Relaxed crystal structures

Cu2S (P-31c), relaxed in r2SCAN:
{"group": "P-31c", "cell": {"a": 7.84, "c": 6.711}, "sites": [["Cu", "12i", 0.254, 0.3771, 0.4238], ["Cu", "2a", 0, 0, 0.25], ["Cu", "2d", "2/3", "1/3", 0.25], ["S", "2c", "1/3", "2/3", 0.25], ["S", "6h", 0.8317, 0.1683, 0.25]]}

Cu7S4 (P1), relaxed in r2SCAN:
{"group": "P1", "cell": {"a": 3.976, "b": 3.984, "c": 10.867, "alpha": 85.67, "beta": 89.14, "gamma": 89.65}, "sites": [["Cu", "1a", 0.416, 0.919, 0.168], ["Cu", "1a", 0.7323, 0.0397, 0.6391], ["Cu", "1a", 0.6804, 0.815, 0.8929], ["Cu", "1a", 0.5785, 0.093, 0.3915], ["Cu", "1a", 0.2219, 0.4114, 0.5575], ["Cu", "1a", 1.0827, 0.4324, 0.087], ["Cu", "1a", 1.0441, 0.3379, 0.8102], ["S", "1a", 0.1679, -0.0418, -0.0266], ["S", "1a", 1.0756, 0.9361, 0.4735], ["S", "1a", 0.5522, 0.5183, 0.7253], ["S", "1a", 0.6203, 0.4109, 0.2137]]}

Cu8P2S5 (Cm), relaxed in r2SCAN:
{"group": "Cm", "cell": {"a": 11.557, "b": 7.102, "c": 6.999, "beta": 124.08}, "sites": [["Cu", "2a", 0.125, 0, 0.875], ["Cu", "2a", 0.0032, 0, 0.4464], ["Cu", "4b", 0.2337, 0.1917, 0.446], ["Cu", "4b", 0.3319, 0.2745, 0.8959], ["Cu", "2a", 0.482, 0, 0.919], ["Cu", "2a", 0.8585, 0, 0.6349], ["P", "2a", 0.241, 0, 0.7101], ["P", "2a", 0.5004, 0, 0.4473], ["S", "2a", 0.0021, 0, 0.0234], ["S", "2a", 0.6277, 0, 0.3194], ["S", "2a", 0.6262, 0, 0.7995], ["S", "4b", 0.3703, 0.233, 0.3049]]}

Cu17S8 (P2), relaxed in r2SCAN:
{"group": "P2", "cell": {"a": 5.784, "b": 5.856, "c": 10.645, "beta": 88.7}, "sites": [["Cu", "1a", 0, 0.46, 0], ["Cu", "2e", 0.7804, 0.664, 0.1711], ["Cu", "2e", 0.257, 0.166, 0.1782], ["Cu", "2e", 0.1886, 0.7882, 0.0753], ["Cu", "2e", 0.6513, 0.26, 0.0875], ["Cu", "2e", 0.1699, 0.2326, 0.4231], ["Cu", "2e", 0.6704, 0.7369, 0.4187], ["Cu", "2e", 0.7549, 0.3215, 0.3332], ["Cu", "2e", 0.2584, 0.8246, 0.3295], ["S", "1a", 0, 0.0914, 0], ["S", "1c", 0.5, 0.5835, 0], ["S", "1b", 0, 0.9081, 0.5], ["S", "1d", 0.5, 0.4137, 0.5], ["S", "2e", 0.0878, 0.4878, 0.2642], ["S", "2e", 0.5867, -0.0105, 0.2496]]}
